Relaxed structures from a DFT study of the ligand transfer F* + AlCl(CH3)2 → Cl* + AlF(CH3)2, which hands Cl to a top Al atom (originally bonded to 6 F) on α-AlF3(01-12) at its sixfold site

They can include metastable forms and reference structures, such as a clean host or a free molecule. Learned potentials proposed many of the starting structures, and made any amorphous part.

A slab (Al49C2ClF144H6), relaxed in r2SCAN+rVV10 with the first 56 atoms held:
202
Lattice="13.872 0 0 0.5614 13.8607 0 0 0 27.5" pbc="T T F"
F 6.68 0.451 6
F 13.616 0.451 6.001
F 3.353 3.916 6
F 10.285 3.914 6.001
F 6.958 7.379 6.001
F 13.898 7.383 6
F 3.633 10.847 6
F 10.57 10.849 6
F 1.965 0.369 7.363
F 8.901 0.369 7.363
F 3.991 1.794 7.396
F 10.927 1.794 7.397
F 5.574 3.834 7.363
F 12.509 3.834 7.362
F 0.663 5.26 7.395
F 7.6 5.259 7.396
F 2.246 7.3 7.363
F 9.181 7.299 7.362
F 4.272 8.725 7.396
F 11.207 8.725 7.395
F 5.854 10.765 7.363
F 12.791 10.765 7.363
F 0.944 12.19 7.396
F 7.88 12.19 7.396
Al 0.153 0.141 7.579
Al 7.089 0.141 7.579
Al 3.762 3.606 7.579
Al 10.697 3.606 7.58
Al 0.434 7.072 7.579
Al 7.37 7.071 7.579
Al 4.042 10.536 7.579
Al 10.978 10.537 7.579
Al 3.605 0.18 7.966
Al 10.541 0.18 7.967
Al 0.277 3.646 7.966
Al 7.214 3.645 7.967
Al 3.886 7.111 7.966
Al 10.822 7.111 7.965
Al 0.559 10.576 7.966
Al 7.494 10.576 7.966
F 6.93 1.913 8.076
F 13.866 1.913 8.076
F 2.002 3.298 8.083
F 8.938 3.297 8.086
F 3.603 5.378 8.076
F 10.539 5.378 8.075
F 5.611 6.763 8.085
F 12.546 6.763 8.082
F 7.211 8.843 8.075
F 14.147 8.843 8.077
F 2.283 10.227 8.084
F 9.219 10.228 8.083
F 3.883 12.308 8.076
F 10.819 12.308 8.077
F 5.891 13.693 8.084
F 12.827 13.693 8.084
F 4.138 3.342 9.425
F 11.08 3.337 9.422
F 0.81 6.805 9.424
F 7.748 6.801 9.419
F 4.417 10.269 9.422
F 11.359 10.264 9.421
F 1.098 13.734 9.418
F 8.013 13.754 9.46
F 3.312 0.607 9.618
F 10.227 0.614 9.609
F 6.902 4.052 9.619
F 13.836 4.071 9.615
F 3.57 7.533 9.615
F 10.51 7.535 9.615
F 7.181 10.995 9.614
F 14.114 11 9.615
F 5.468 0.601 10.947
F 12.4 0.602 10.856
F 0.669 2.02 10.881
F 7.608 2.009 10.939
F 2.127 4.068 10.879
F 9.069 4.057 10.873
F 4.272 5.483 10.885
F 11.212 5.48 10.882
F 5.734 7.529 10.877
F 12.672 7.528 10.879
F 0.945 8.948 10.885
F 7.883 8.937 10.866
F 2.406 10.994 10.876
F 9.35 10.985 10.873
F 4.556 12.411 10.881
F 11.507 12.407 10.862
Al 0.277 0.279 11.131
Al 3.881 3.742 11.143
Al 10.817 3.739 11.136
Al 0.552 7.209 11.14
Al 7.487 7.204 11.135
Al 4.162 10.673 11.138
Al 11.097 10.672 11.135
Al 7.22 0.268 11.223
Al 10.688 0.276 11.325
Al 10.958 7.21 11.349
Al 0.694 10.679 11.35
Al 7.633 10.664 11.348
Al 3.748 0.281 11.357
Al 0.417 3.748 11.35
Al 7.352 3.742 11.357
Al 4.022 7.212 11.352
F 3.485 2.047 11.614
F 10.443 2.037 11.619
F 5.595 3.428 11.619
F 12.535 3.423 11.612
F 7.1 5.51 11.6
F 14.036 5.51 11.617
F 2.267 6.888 11.613
F 9.207 6.885 11.609
F 3.768 8.974 11.612
F 10.713 8.975 11.618
F 5.875 10.342 11.606
F 12.813 10.353 11.614
F 7.386 12.415 11.624
F 14.316 12.443 11.612
F 2.548 13.818 11.601
F 9.519 13.792 11.612
F 13.833 0.745 12.87
F 3.565 4.211 12.879
F 10.512 4.202 12.875
F 7.181 7.662 12.874
F 14.116 7.673 12.879
F 3.842 11.133 12.872
F 10.793 11.154 12.874
F 6.99 0.676 12.973
F 11.69 13.854 13.04
F 4.097 0.001 13.071
F 0.801 3.477 13.073
F 7.756 3.522 13.07
F 4.406 6.942 13.073
F 11.351 6.936 13.068
F 8.032 10.342 13.054
F 1.073 10.41 13.073
F 8.177 12.477 14.313
F 2.117 0.643 14.414
F 9.137 0.66 14.382
F 11.226 2.142 14.425
F 4.259 2.154 14.416
F 5.719 4.131 14.423
F 12.659 4.104 14.418
F 0.931 5.613 14.427
F 7.883 5.617 14.441
F 2.392 7.569 14.426
F 9.337 7.572 14.408
F 4.537 9.074 14.418
F 11.485 9.079 14.393
F 6 11.021 14.382
F 12.933 11.043 14.433
F 1.213 12.544 14.411
Al 0.389 0.42 14.513
Al 3.982 3.885 14.526
Al 10.919 3.897 14.523
Al 7.591 7.35 14.525
Al 0.651 7.351 14.528
Al 4.26 10.813 14.52
Al 11.193 10.812 14.52
Al 7.364 0.354 14.722
Al 10.841 0.392 14.823
Al 3.891 0.394 14.909
Al 0.555 3.865 14.914
Al 7.483 3.859 14.908
Al 4.16 7.329 14.917
Al 11.096 7.339 14.905
Al 0.834 10.795 14.915
Al 7.768 10.799 14.879
F 5.641 0.063 15.048
F 12.617 0.093 15.087
F 0.237 2.059 15.128
F 7.171 2.099 15.061
F 2.349 3.562 15.102
F 9.306 3.555 15.103
F 3.841 5.532 15.133
F 10.792 5.538 15.132
F 5.96 7.026 15.095
F 12.895 7.029 15.097
F 0.518 8.999 15.133
F 7.469 8.993 15.128
F 2.627 10.483 15.092
F 9.582 10.491 15.112
F 4.118 12.447 15.134
F 11.076 12.484 15.131
F 7.782 0.029 16.421
F 3.574 0.811 16.489
F 0.246 4.262 16.499
F 7.218 4.266 16.502
F 3.872 7.745 16.5
F 10.811 7.767 16.485
F 0.541 11.227 16.494
F 7.446 11.2 16.463
Cl 10.611 0.985 16.991
H 10.275 11.584 17.669
Al 8.649 0.034 17.988
H 7.764 2.379 18.448
C 9.759 12.108 18.477
H 8.897 11.492 18.745
C 7.924 1.476 19.044
H 10.438 12.121 19.334
H 6.958 1.2 19.476
H 8.578 1.746 19.878

A slab (Al49C2ClF144H6), relaxed in r2SCAN+rVV10 with the first 56 atoms held:
202
Lattice="13.872 0 0 0.5614 13.8607 0 0 0 27.5" pbc="T T F"
F 6.68 0.451 6
F 13.616 0.451 6.001
F 3.353 3.916 6
F 10.285 3.914 6.001
F 6.958 7.379 6.001
F 13.898 7.383 6
F 3.633 10.847 6
F 10.57 10.849 6
F 1.965 0.369 7.363
F 8.901 0.369 7.363
F 3.991 1.794 7.396
F 10.927 1.794 7.397
F 5.574 3.834 7.363
F 12.509 3.834 7.362
F 0.663 5.26 7.395
F 7.6 5.259 7.396
F 2.246 7.3 7.363
F 9.181 7.299 7.362
F 4.272 8.725 7.396
F 11.207 8.725 7.395
F 5.854 10.765 7.363
F 12.791 10.765 7.363
F 0.944 12.19 7.396
F 7.88 12.19 7.396
Al 0.153 0.141 7.579
Al 7.089 0.141 7.579
Al 3.762 3.606 7.579
Al 10.697 3.606 7.58
Al 0.434 7.072 7.579
Al 7.37 7.071 7.579
Al 4.042 10.536 7.579
Al 10.978 10.537 7.579
Al 3.605 0.18 7.966
Al 10.541 0.18 7.967
Al 0.277 3.646 7.966
Al 7.214 3.645 7.967
Al 3.886 7.111 7.966
Al 10.822 7.111 7.965
Al 0.559 10.576 7.966
Al 7.494 10.576 7.966
F 6.93 1.913 8.076
F 13.866 1.913 8.076
F 2.002 3.298 8.083
F 8.938 3.297 8.086
F 3.603 5.378 8.076
F 10.539 5.378 8.075
F 5.611 6.763 8.085
F 12.546 6.763 8.082
F 7.211 8.843 8.075
F 14.147 8.843 8.077
F 2.283 10.227 8.084
F 9.219 10.228 8.083
F 3.883 12.308 8.076
F 10.819 12.308 8.077
F 5.891 13.693 8.084
F 12.827 13.693 8.084
F 4.138 3.342 9.425
F 11.08 3.337 9.422
F 0.81 6.805 9.424
F 7.749 6.801 9.419
F 4.418 10.269 9.422
F 11.359 10.264 9.421
F 1.098 13.734 9.418
F 8.013 13.754 9.46
F 3.311 0.607 9.618
F 10.227 0.614 9.609
F 6.901 4.053 9.619
F 13.835 4.071 9.615
F 3.57 7.534 9.615
F 10.51 7.535 9.615
F 7.182 10.995 9.614
F 14.115 11 9.615
F 5.468 0.602 10.947
F 12.4 0.601 10.857
F 0.668 2.019 10.881
F 7.608 2.009 10.937
F 2.126 4.068 10.877
F 9.068 4.057 10.871
F 4.272 5.483 10.884
F 11.211 5.48 10.883
F 5.734 7.529 10.877
F 12.673 7.528 10.879
F 0.945 8.948 10.886
F 7.884 8.939 10.866
F 2.407 10.994 10.878
F 9.35 10.986 10.875
F 4.556 12.412 10.881
F 11.508 12.407 10.864
Al 0.276 0.278 11.131
Al 3.88 3.743 11.143
Al 10.816 3.739 11.135
Al 0.553 7.208 11.14
Al 7.488 7.205 11.135
Al 4.162 10.673 11.139
Al 11.098 10.672 11.135
Al 7.219 0.268 11.221
Al 10.687 0.276 11.326
Al 0.416 3.748 11.349
Al 10.959 7.21 11.349
Al 7.633 10.665 11.348
Al 3.747 0.282 11.357
Al 7.351 3.742 11.356
Al 4.023 7.212 11.351
Al 0.695 10.678 11.35
F 3.484 2.048 11.614
F 10.443 2.036 11.619
F 5.594 3.428 11.618
F 12.535 3.423 11.612
F 7.1 5.51 11.6
F 14.036 5.51 11.617
F 2.267 6.888 11.613
F 9.207 6.885 11.61
F 3.769 8.974 11.612
F 10.714 8.974 11.619
F 5.876 10.342 11.607
F 12.814 10.353 11.615
F 7.386 12.416 11.625
F 14.316 12.443 11.612
F 2.547 13.818 11.601
F 9.518 13.792 11.612
F 13.832 0.744 12.871
F 3.561 4.212 12.877
F 10.51 4.2 12.875
F 7.181 7.665 12.872
F 14.118 7.673 12.88
F 3.845 11.134 12.873
F 10.795 11.154 12.875
F 6.991 0.676 12.972
F 11.687 13.853 13.041
F 4.094 0.003 13.071
F 0.801 3.475 13.072
F 7.757 3.521 13.067
F 4.407 6.94 13.072
F 11.353 6.934 13.068
F 8.031 10.345 13.055
F 1.074 10.41 13.074
F 8.179 12.479 14.32
F 2.117 0.643 14.42
F 9.135 0.66 14.385
F 11.223 2.14 14.43
F 4.258 2.155 14.42
F 5.718 4.133 14.41
F 12.658 4.101 14.414
F 0.929 5.611 14.427
F 7.885 5.618 14.431
F 2.393 7.567 14.431
F 9.339 7.572 14.406
F 4.539 9.073 14.414
F 11.488 9.078 14.392
F 6.002 11.022 14.392
F 12.935 11.043 14.438
F 1.213 12.544 14.413
Al 0.388 0.419 14.513
Al 3.98 3.887 14.525
Al 10.917 3.896 14.522
Al 0.653 7.351 14.529
Al 7.593 7.35 14.522
Al 4.263 10.812 14.521
Al 11.196 10.811 14.52
Al 7.362 0.356 14.721
Al 10.839 0.389 14.826
Al 3.89 0.395 14.909
Al 0.553 3.864 14.913
Al 7.48 3.863 14.902
Al 4.164 7.33 14.917
Al 11.097 7.338 14.903
Al 0.837 10.795 14.916
Al 7.771 10.798 14.883
F 5.64 0.063 15.044
F 12.615 0.093 15.088
F 0.236 2.058 15.127
F 7.167 2.104 15.059
F 2.347 3.564 15.101
F 9.303 3.557 15.103
F 3.844 5.532 15.136
F 10.793 5.537 15.131
F 5.963 7.024 15.093
F 12.896 7.029 15.098
F 0.52 8.998 15.134
F 7.47 8.992 15.127
F 2.63 10.481 15.092
F 9.585 10.487 15.112
F 4.116 12.448 15.134
F 11.075 12.481 15.135
F 7.775 0.045 16.425
F 3.581 0.811 16.492
F 0.238 4.258 16.497
F 7.206 4.278 16.492
F 3.882 7.75 16.5
F 10.81 7.765 16.484
F 0.548 11.225 16.496
F 7.461 11.196 16.469
Cl 10.61 0.975 16.996
H 10.071 11.604 17.782
Al 8.604 0.126 18.01
H 6.912 1.935 18.583
C 9.656 12.212 18.59
C 7.878 1.625 18.993
H 8.524 2.505 18.959
H 8.783 11.671 18.963
H 10.398 12.238 19.393
H 7.718 1.38 20.046

A slab (Al49C2ClF144H6), relaxed in r2SCAN+rVV10 with the first 56 atoms held:
202
Lattice="13.872 0 0 0.5614 13.8607 0 0 0 27.5" pbc="T T F"
F 6.68 0.451 6
F 13.616 0.451 6.001
F 3.353 3.916 6
F 10.285 3.914 6.001
F 6.958 7.379 6.001
F 13.898 7.383 6
F 3.633 10.847 6
F 10.57 10.849 6
F 1.965 0.369 7.363
F 8.901 0.369 7.363
F 3.991 1.794 7.396
F 10.927 1.794 7.397
F 5.574 3.834 7.363
F 12.509 3.834 7.362
F 0.663 5.26 7.395
F 7.6 5.259 7.396
F 2.246 7.3 7.363
F 9.181 7.299 7.362
F 4.272 8.725 7.396
F 11.207 8.725 7.395
F 5.854 10.765 7.363
F 12.791 10.765 7.363
F 0.944 12.19 7.396
F 7.88 12.19 7.396
Al 0.153 0.141 7.579
Al 7.089 0.141 7.579
Al 3.762 3.606 7.579
Al 10.697 3.606 7.58
Al 0.434 7.072 7.579
Al 7.37 7.071 7.579
Al 4.042 10.536 7.579
Al 10.978 10.537 7.579
Al 3.605 0.18 7.966
Al 10.541 0.18 7.967
Al 0.277 3.646 7.966
Al 7.214 3.645 7.967
Al 3.886 7.111 7.966
Al 10.822 7.111 7.965
Al 0.559 10.576 7.966
Al 7.494 10.576 7.966
F 6.93 1.913 8.076
F 13.866 1.913 8.076
F 2.002 3.298 8.083
F 8.938 3.297 8.086
F 3.603 5.378 8.076
F 10.539 5.378 8.075
F 5.611 6.763 8.085
F 12.546 6.763 8.082
F 7.211 8.843 8.075
F 14.147 8.843 8.077
F 2.283 10.227 8.084
F 9.219 10.228 8.083
F 3.883 12.308 8.076
F 10.819 12.308 8.077
F 5.891 13.693 8.084
F 12.827 13.693 8.084
F 4.142 3.338 9.418
F 0.813 6.805 9.421
F 7.746 6.809 9.424
F 4.421 10.272 9.424
F 11.357 10.265 9.417
F 1.096 13.729 9.422
F 8.029 13.733 9.423
F 11.053 3.358 9.467
F 3.296 0.603 9.617
F 10.22 0.607 9.61
F 6.922 4.075 9.617
F 13.842 4.067 9.614
F 3.571 7.538 9.614
F 10.509 7.516 9.619
F 7.179 11.003 9.614
F 14.116 11.002 9.615
F 5.462 0.601 10.887
F 12.395 0.586 10.876
F 0.681 2.006 10.874
F 7.608 2.015 10.878
F 2.133 4.063 10.867
F 4.275 5.485 10.876
F 5.733 7.535 10.875
F 12.672 7.525 10.868
F 0.947 8.948 10.878
F 7.881 8.952 10.878
F 2.411 10.996 10.876
F 9.344 10.997 10.875
F 4.559 12.413 10.883
F 11.493 12.405 10.861
F 9.076 4.064 10.956
F 11.209 5.471 10.953
Al 0.278 0.275 11.137
Al 7.213 0.278 11.138
Al 3.881 3.744 11.133
Al 0.549 7.204 11.139
Al 7.485 7.211 11.141
Al 4.161 10.674 11.14
Al 11.097 10.668 11.13
Al 10.827 3.731 11.237
Al 10.679 0.27 11.325
Al 0.422 3.739 11.35
Al 0.698 10.674 11.348
Al 7.63 10.678 11.348
Al 3.746 0.282 11.352
Al 7.353 3.749 11.352
Al 4.022 7.212 11.35
Al 10.958 7.207 11.356
F 3.494 2.043 11.613
F 10.433 2.01 11.634
F 5.595 3.419 11.591
F 12.559 3.389 11.611
F 7.092 5.515 11.613
F 14.042 5.504 11.612
F 2.269 6.889 11.61
F 9.199 6.898 11.617
F 3.772 8.977 11.614
F 10.706 8.978 11.601
F 5.878 10.355 11.614
F 12.814 10.354 11.611
F 7.381 12.441 11.614
F 14.321 12.439 11.616
F 2.554 13.813 11.617
F 9.491 13.803 11.61
F 6.935 0.741 12.884
F 13.829 0.74 12.878
F 3.577 4.21 12.866
F 7.169 7.69 12.873
F 14.117 7.683 12.87
F 3.855 11.14 12.878
F 10.791 11.144 12.868
F 10.596 4.098 12.998
F 4.147 0.009 13.069
F 0.831 3.45 13.059
F 7.698 3.465 13.063
F 4.407 6.942 13.07
F 11.363 6.982 13.064
F 1.094 10.411 13.068
F 8.017 10.406 13.07
F 11.618 13.811 13.053
F 2.131 0.649 14.391
F 4.292 2.144 14.413
F 11.183 2.054 14.439
F 5.718 4.122 14.394
F 12.702 4.081 14.413
F 0.95 5.612 14.351
F 7.87 5.628 14.398
F 2.396 7.572 14.433
F 9.326 7.613 14.402
F 4.541 9.078 14.409
F 11.507 9.076 14.404
F 6.005 11.034 14.442
F 12.947 11.046 14.395
F 1.234 12.548 14.42
F 8.158 12.542 14.389
Al 0.395 0.425 14.521
Al 7.297 0.414 14.54
Al 3.985 3.884 14.515
Al 0.652 7.34 14.518
Al 7.592 7.361 14.519
Al 4.261 10.813 14.527
Al 11.21 10.793 14.508
F 9.064 0.61 14.557
Al 10.851 0.346 14.833
Al 10.961 3.836 14.774
Al 3.884 0.403 14.907
Al 0.567 3.874 14.897
Al 7.476 3.878 14.885
Al 4.161 7.328 14.916
Al 11.095 7.328 14.899
Al 0.837 10.792 14.907
Al 7.776 10.796 14.909
F 9.224 3.519 15.037
F 10.742 5.58 15.048
F 5.678 0.07 15.108
F 12.629 0.071 15.098
F 7.148 2.06 15.122
F 2.368 3.534 15.066
F 3.849 5.528 15.129
F 5.963 7.034 15.093
F 12.905 7.014 15.1
F 0.521 8.997 15.116
F 7.455 9.007 15.14
F 2.634 10.49 15.106
F 9.582 10.488 15.083
F 11.086 12.444 15.138
F 4.127 12.463 15.123
F 0.257 2.054 15.155
F 10.624 0.651 16.547
F 3.578 0.814 16.487
F 7.168 4.296 16.468
F 0.398 4.351 16.479
F 3.883 7.754 16.497
F 10.813 7.773 16.477
F 0.52 11.22 16.482
F 7.53 11.252 16.49
Cl 11.374 3.558 17.03
H 8.069 2.46 17.675
Al 10.509 1.686 18.053
H 8.143 0.837 18.384
C 8.608 1.83 18.385
H 12.825 0.842 18.725
C 11.899 1.086 19.254
H 8.412 2.252 19.374
H 11.601 0.196 19.815
H 12.152 1.855 19.989
